Relaxed structures: Fm-3m LiBr(110) on P42/mnm MgH2(100)

2 cells of LiBr(110) on 3 of MgH2(100), with [001] along [01-1]; the film is strained by +0.5% and −4.9% in the plane and +1.6% along its normal. The learned potential PET-MAD placed the film on the substrate, for up to three pairs of terminations. DFT then relaxed up to 6 Å on each side of the interface, with the rest of the substrate held and the rest of the film rigid, and the same atoms of each slab alone.

The interface (20 Br, 54 H, 20 Li and 27 Mg atoms), relaxed in r2SCAN+rVV10:
121
Lattice="2.9877 4.4675 0 -5.9754 4.4675 0 0 0 53.76" pbc="T T F"
H -4.485 5.125 7.392
H -1.498 5.125 7.392
H 1.49 5.125 7.392
Mg -0.003 0.104 8.359
Mg -2.99 4.572 8.359
Mg -0.003 4.572 8.359
H -4.484 3.487 9.192
H -1.496 3.487 9.192
H 1.492 3.488 9.192
H 0.001 1.291 9.82
H -2.987 5.758 9.82
H 0 5.758 9.82
Mg -1.492 2.234 10.631
Mg -4.48 6.702 10.631
Mg -1.492 6.702 10.631
H -2.986 3.107 11.501
H 0.002 3.107 11.501
H -2.986 7.575 11.501
H -4.481 5.345 12.001
H -1.493 5.345 12.001
H 1.495 5.345 12.001
Mg 0 0 12.852
Mg -2.988 4.468 12.852
Mg 0 4.468 12.852
H -4.481 3.595 13.724
H -1.494 3.595 13.724
H 1.494 3.596 13.724
H 0 1.362 14.214
H -2.988 5.829 14.214
H 0 5.829 14.214
Mg -1.494 2.234 15.086
Mg 1.494 2.234 15.086
Mg -1.494 6.701 15.086
H -2.988 3.106 15.958
H 0 3.106 15.958
H -2.988 7.573 15.958
H -4.482 5.34 16.447
H -1.494 5.34 16.447
H 1.494 5.34 16.447
Mg 0 0 17.32
Mg -2.988 4.468 17.32
Mg 0 4.468 17.32
H -4.481 3.595 18.192
H -1.494 3.595 18.192
H 1.494 3.596 18.192
H 0 1.362 18.681
H -2.988 5.829 18.681
H 0 5.829 18.681
Mg -1.494 2.234 19.553
Mg 1.494 2.234 19.553
Mg -1.494 6.701 19.553
H -2.988 3.106 20.425
H 0 3.106 20.425
H -2.988 7.573 20.425
H -4.482 5.34 20.915
H -1.494 5.34 20.915
H 1.494 5.34 20.915
Mg -0.001 4.445 21.787
Mg -2.988 4.463 21.781
Mg -2.984 8.93 21.791
H -4.467 3.559 22.623
H -1.51 3.561 22.632
H 1.498 3.566 22.637
H -0.02 1.344 23.166
H -2.973 5.794 23.165
H 0.015 5.771 23.201
Mg -1.505 2.236 24.044
Mg 1.484 2.255 24.036
Mg -1.469 6.671 23.987
H -2.905 7.602 24.741
H -0.064 3.23 24.755
H -3.016 3.16 24.895
H -4.489 5.351 25.301
H -1.451 5.467 25.594
H 1.519 5.484 25.581
Mg -3.003 8.789 26.145
Mg 0.014 4.28 26.336
Mg -2.994 4.527 26.255
H 1.53 3.258 26.656
H -1.621 3.496 27.165
H -4.515 4.23 27.339
Li -1.271 2.768 28.919
Br 0.453 4.875 28.932
Br -2.767 6.55 28.919
Li -4.357 4.402 29.162
Li 1.816 3.408 30.752
Li -1.23 5.731 30.817
Br 0.259 1.276 30.854
Br -2.708 3.487 30.9
Li -1.221 2.332 32.831
Li -4.208 4.642 32.824
Br 0.277 4.582 32.792
Br -2.701 6.851 32.804
Br 0.279 1.246 34.748
Br -2.709 3.48 34.748
Li 1.773 3.48 34.748
Li -1.215 5.713 34.748
Li -1.215 2.363 36.703
Li -4.203 4.596 36.703
Br 0.279 4.596 36.703
Br -2.709 6.83 36.703
Br 0.279 1.246 38.657
Br -2.709 3.48 38.657
Li 1.773 3.48 38.657
Li -1.215 5.713 38.657
Li -1.215 2.363 40.612
Li -4.203 4.596 40.612
Br 0.279 4.596 40.612
Br -2.709 6.83 40.612
Li 1.767 3.48 42.472
Li -1.221 5.713 42.472
Br 0.276 1.242 42.556
Br -2.712 3.476 42.556
Br 0.275 4.596 44.448
Br -2.713 6.83 44.448
Li -1.217 2.365 44.662
Li -4.205 4.598 44.662
Li 1.774 3.489 46.124
Li -1.213 5.723 46.124
Br 0.281 1.252 46.489
Br -2.707 3.486 46.489

The strained slab of Fm-3m LiBr(110) alone (20 Br and 20 Li atoms), relaxed in r2SCAN+rVV10:
40
Lattice="2.9877 4.4675 0 -5.9754 4.4675 0 0 0 30.72" pbc="T T F"
Br 0.283 4.564 6.551
Br -2.704 6.798 6.551
Li -1.211 2.33 6.915
Li -4.199 4.564 6.915
Li 1.779 3.45 8.379
Li -1.208 5.684 8.379
Br 0.286 1.215 8.592
Br -2.701 3.449 8.592
Br 0.288 4.562 10.486
Br -2.7 6.796 10.486
Li -1.207 2.332 10.565
Li -4.195 4.566 10.565
Br 0.289 1.211 12.428
Br -2.699 3.445 12.428
Li 1.783 3.445 12.428
Li -1.205 5.679 12.428
Li -1.205 2.328 14.383
Li -4.193 4.562 14.383
Br 0.289 4.562 14.383
Br -2.699 6.796 14.383
Br 0.289 1.211 16.338
Br -2.699 3.445 16.338
Li 1.783 3.445 16.338
Li -1.205 5.679 16.338
Li -1.205 2.328 18.293
Li -4.193 4.562 18.293
Br 0.289 4.562 18.293
Br -2.699 6.796 18.293
Br 0.286 1.208 20.236
Br -2.702 3.442 20.236
Li 1.777 3.445 20.152
Li -1.211 5.679 20.152
Br 0.285 4.561 22.128
Br -2.703 6.795 22.128
Li -1.207 2.33 22.342
Li -4.194 4.564 22.342
Li 1.784 3.455 23.805
Li -1.203 5.688 23.805
Br 0.291 1.218 24.169
Br -2.697 3.451 24.169
